Relaxed structures: BaIrP

Films of BaIrP were cut with (001), (010) or (110) faces. Each has the bulk's composition, and bare surfaces. Indices refer to the conventional cell of the ordered crystal (Cmce). The in-plane lattice was held at the bulk's, and all atoms relaxed.

BaIrP (Cmce), relaxed in r2SCAN+rVV10:
{"group": "Cmce", "cell": {"a": 9.898, "b": 7.697, "c": 7.693}, "sites": [["Ba", "8d", 0.1824, 0, 0], ["Ir", "8f", 0, 0.1239, 0.3765], ["P", "8f", 0, 0.171, 0.6717]]}

The (001) surface of BaIrP (Cmce), 11.5 Å film, relaxed in r2SCAN+rVV10:
18
Lattice="6.2694 -0.0265 0 -1.5192 6.0826 0 0 0 23.3145" pbc="T T F"
P 4.103 5.231 6.561
Ir 0.74 0.943 7.027
Ba 3.919 1.941 7.433
Ba 0.951 4.268 7.433
Ir 4.176 5.325 8.848
P 0.818 1.042 9.182
P 3.18 4.054 10.332
Ir 1.789 2.281 10.72
Ba 4.814 1.115 11.657
Ba -0.064 4.941 11.657
Ir 2.961 3.775 12.594
P 1.571 2.002 12.982
P 3.933 5.014 14.133
Ir 0.574 0.731 14.467
Ba 3.799 1.788 15.882
Ba 0.831 4.115 15.882
Ir 4.011 5.113 16.287
P 0.647 0.825 16.754

The (010) surface of BaIrP (Cmce), 7.7 Å film, relaxed in r2SCAN:
24
Lattice="7.7077 0 0 0 10.0053 0 0 0 19.4686" pbc="T T F"
P 6.582 0 6.503
P 4.98 5.003 6.503
Ir 1.091 0 7.099
Ir 2.763 5.003 7.099
Ba 3.837 1.909 7.463
Ba 0.017 3.094 7.463
Ba 0.017 6.911 7.463
Ba 3.837 8.097 7.463
Ir 6.615 0 8.778
Ir 4.947 5.003 8.778
P 1.116 0 9.262
P 2.737 5.003 9.262
P 4.97 0 10.206
P 6.591 5.003 10.206
Ir 2.761 0 10.691
Ir 1.093 5.003 10.691
Ba 7.69 1.909 12.006
Ba 3.871 3.094 12.006
Ba 3.871 6.911 12.006
Ba 7.69 8.097 12.006
Ir 4.945 0 12.369
Ir 6.617 5.003 12.369
P 2.728 0 12.966
P 1.126 5.003 12.966

The (010) surface of BaIrP (Cmce), 7.7 Å film, relaxed in PBEsol:
24
Lattice="7.6773 0 0 0 9.7955 0 0 0 19.4686" pbc="T T F"
P 6.549 0 6.498
P 4.967 4.898 6.498
Ir 1.094 0 7.101
Ir 2.745 4.898 7.101
Ba 3.826 1.877 7.5
Ba 0.013 3.02 7.5
Ba 0.013 6.775 7.5
Ba 3.826 7.918 7.5
Ir 6.601 0 8.77
Ir 4.915 4.898 8.77
P 1.123 0 9.271
P 2.716 4.898 9.271
P 4.962 0 10.198
P 6.554 4.898 10.198
Ir 2.763 0 10.699
Ir 1.076 4.898 10.699
Ba 7.665 1.877 11.969
Ba 3.851 3.02 11.969
Ba 3.851 6.775 11.969
Ba 7.665 7.918 11.969
Ir 4.932 0 12.368
Ir 6.584 4.898 12.368
P 2.71 0 12.971
P 1.128 4.898 12.971

The (010) surface of BaIrP (Cmce), 7.7 Å film, relaxed in r2SCAN+rVV10:
24
Lattice="7.6929 0 0 0 9.8986 0 0 0 19.4686" pbc="T T F"
P 6.558 0 6.506
P 4.981 4.949 6.506
Ir 1.087 0 7.093
Ir 2.759 4.949 7.093
Ba 3.83 1.89 7.485
Ba 0.016 3.059 7.485
Ba 0.016 6.839 7.485
Ba 3.83 8.009 7.485
Ir 6.614 0 8.782
Ir 4.925 4.949 8.782
P 1.129 0 9.257
P 2.717 4.949 9.257
P 4.976 0 10.212
P 6.564 4.949 10.212
Ir 2.768 0 10.687
Ir 1.079 4.949 10.687
Ba 7.677 1.89 11.983
Ba 3.862 3.059 11.983
Ba 3.862 6.839 11.983
Ba 7.677 8.009 11.983
Ir 4.934 0 12.376
Ir 6.606 4.949 12.376
P 2.712 0 12.963
P 1.135 4.949 12.963

The (110) surface of BaIrP (Cmce), 9.1 Å film, relaxed in r2SCAN:
18
Lattice="7.7077 0 0 0 6.316 0 0 0 20.5699" pbc="T T F"
Ba 7.534 5.064 6.7
P 2.524 0.67 6.856
Ir 4.741 0.651 6.957
Ba 3.826 3.817 7.557
P 6.484 1.675 7.764
Ir 1.048 1.89 8.001
Ir 6.785 3.144 9.489
P 1.326 3.289 9.782
Ba 3.898 0.9 9.968
Ba 0.044 0.001 10.602
P 5.18 3.928 10.788
Ir 2.931 4.073 11.081
Ir 4.901 5.327 12.569
P 2.63 5.542 12.805
Ba 7.68 3.4 13.013
Ir 0.887 0.25 13.612
P 6.378 0.231 13.714
Ba 3.68 2.153 13.87

The (110) surface of BaIrP (Cmce), 9.1 Å film, relaxed in PBEsol:
18
Lattice="7.6773 0 0 0 6.2246 0 0 0 20.5699" pbc="T T F"
Ba 7.527 4.928 6.772
P 2.497 0.588 6.879
Ir 4.71 0.561 7.002
Ba 3.832 3.713 7.595
P 6.461 1.583 7.796
Ir 1.044 1.839 8.012
Ir 6.755 3.074 9.493
P 1.325 3.259 9.767
Ba 3.866 0.876 9.958
Ba 0.027 0.012 10.612
P 5.163 3.853 10.803
Ir 2.917 4.039 11.077
Ir 4.882 5.273 12.558
P 2.622 5.53 12.774
Ba 7.67 3.399 12.975
Ir 0.871 0.327 13.568
P 6.335 0.3 13.691
Ba 3.689 2.184 13.798

The (110) surface of BaIrP (Cmce), 9.1 Å film, relaxed in r2SCAN+rVV10:
18
Lattice="7.6929 0 0 0 6.2696 0 0 0 20.5699" pbc="T T F"
Ba 7.522 4.989 6.709
P 2.515 0.635 6.865
Ir 4.73 0.622 6.963
Ba 3.823 3.774 7.567
P 6.472 1.642 7.772
Ir 1.047 1.862 8.008
Ir 6.772 3.114 9.49
P 1.325 3.265 9.782
Ba 3.887 0.889 9.97
Ba 0.041 0.006 10.6
P 5.172 3.899 10.788
Ir 2.925 4.05 11.08
Ir 4.893 5.302 12.562
P 2.626 5.522 12.798
Ba 7.669 3.39 13.003
Ir 0.884 0.272 13.607
P 6.361 0.26 13.705
Ba 3.675 2.175 13.861
